Relaxed structures: I41/amd Sn(110) on P63/mmc Ti2InN(0001)

5 cells of Sn(110) on 8 of Ti2InN(0001), with [1-13] along [11-20]; the film is strained by +3.2% and −4.0% in the plane and +0.7% along its normal. The learned potential PET-MAD placed the film on the substrate, for up to three pairs of terminations. DFT then relaxed up to 6 Å on each side of the interface, with the rest of the substrate held and the rest of the film rigid, and the same atoms of each slab alone.

The interface (In16N16Sn30Ti32), relaxed in r2SCAN+rVV10:
94
Lattice="6.1299 0 0 0 10.6173 0 0 0 38.4" pbc="T T F"
In 3.057 1.757 7.056
In 6.122 1.757 7.056
In 1.524 4.412 7.056
In 4.589 4.412 7.056
In 3.057 7.066 7.056
In 6.122 7.066 7.056
In 1.524 9.72 7.056
In 4.589 9.72 7.056
Ti 1.529 0.88 9.511
Ti 4.594 0.88 9.511
Ti 3.062 3.534 9.511
Ti 6.126 3.534 9.511
Ti 1.529 6.189 9.511
Ti 4.594 6.189 9.511
Ti 3.062 8.843 9.511
Ti 6.126 8.843 9.511
N 1.528 2.651 10.621
N 4.593 2.651 10.621
N 3.061 5.306 10.621
N 6.126 5.306 10.621
N 1.528 7.96 10.621
N 4.593 7.96 10.621
N 3.061 10.614 10.621
N 6.126 10.614 10.621
Ti 3.062 1.766 11.722
Ti 6.127 1.766 11.722
Ti 1.529 4.42 11.722
Ti 4.594 4.42 11.722
Ti 3.062 7.074 11.722
Ti 6.127 7.074 11.722
Ti 1.529 9.729 11.722
Ti 4.594 9.729 11.722
In 1.532 0.885 14.078
In 4.597 0.885 14.078
In 0 3.539 14.078
In 3.065 3.539 14.078
In 1.532 6.193 14.078
In 4.597 6.193 14.078
In 0 8.848 14.078
In 3.065 8.848 14.078
Ti 1.511 4.409 16.448
Ti 4.608 4.411 16.441
Ti 3.062 7.083 16.444
Ti 0.004 1.757 16.483
Ti 3.056 1.754 16.474
Ti 0.001 7.083 16.452
Ti 4.607 9.75 16.468
Ti 1.527 9.753 16.47
N 3.054 5.304 17.496
N 1.533 7.963 17.544
N 3.073 0.005 17.599
N 1.513 2.649 17.605
N 4.609 2.657 17.574
N 6.125 5.326 17.55
N 4.604 7.963 17.56
N 0.002 10.612 17.618
Ti 3.068 3.54 18.622
Ti 4.569 6.175 18.642
Ti 3.076 8.854 18.64
Ti 4.603 0.916 18.739
Ti 6.115 3.575 18.708
Ti 1.54 6.197 18.672
Ti 0.015 8.822 18.69
Ti 1.54 0.899 18.761
Sn 3.051 5.094 20.896
Sn 4.589 9.634 20.914
Sn 6.009 6.2 21.029
Sn 6.11 1.868 21.12
Sn 3.128 2.014 21.076
Sn 1.669 8.734 21.07
Sn 0.316 4.115 23.132
Sn 1.683 0.35 23.172
Sn 2.782 6.512 23.339
Sn 5.159 8.284 23.336
Sn 4.4 4.829 25.164
Sn 5.53 0.651 25.303
Sn 2.042 2.879 25.274
Sn 3.117 9.257 25.328
Sn 0.729 7.04 25.367
Sn 2.77 0.774 27.351
Sn 5.222 2.897 27.351
Sn 1.544 5.021 27.351
Sn 3.996 7.144 27.351
Sn 0.318 9.268 27.351
Sn 0.922 1.823 29.53
Sn 3.374 3.946 29.53
Sn 5.826 6.07 29.53
Sn 2.148 8.193 29.53
Sn 4.6 10.316 29.53
Sn 4.002 1.827 31.511
Sn 0.324 3.95 31.511
Sn 2.776 6.074 31.511
Sn 5.228 8.197 31.511
Sn 1.55 10.321 31.511

The strained slab of I41/amd Sn(110) alone (Sn30), relaxed in r2SCAN+rVV10:
30
Lattice="6.1299 0 0 0 10.6173 0 0 0 24" pbc="T T F"
Sn 0.309 1.771 6.78
Sn 2.76 3.895 6.781
Sn 5.213 6.019 6.778
Sn 1.532 8.141 6.78
Sn 3.988 10.266 6.781
Sn 3.967 1.996 8.733
Sn 0.287 4.119 8.733
Sn 2.741 6.242 8.732
Sn 5.192 8.365 8.734
Sn 1.513 10.488 8.733
Sn 5.538 0.68 10.962
Sn 1.859 2.803 10.961
Sn 4.311 4.926 10.962
Sn 0.634 7.05 10.962
Sn 3.085 9.173 10.962
Sn 2.923 0.841 12.998
Sn 5.375 2.964 12.998
Sn 1.697 5.087 12.998
Sn 4.149 7.211 12.998
Sn 0.471 9.334 12.998
Sn 1.075 1.889 15.177
Sn 3.527 4.013 15.177
Sn 5.979 6.136 15.177
Sn 2.301 8.26 15.177
Sn 4.753 10.383 15.177
Sn 4.155 1.894 17.158
Sn 0.477 4.017 17.158
Sn 2.929 6.141 17.158
Sn 5.381 8.264 17.158
Sn 1.703 10.387 17.158
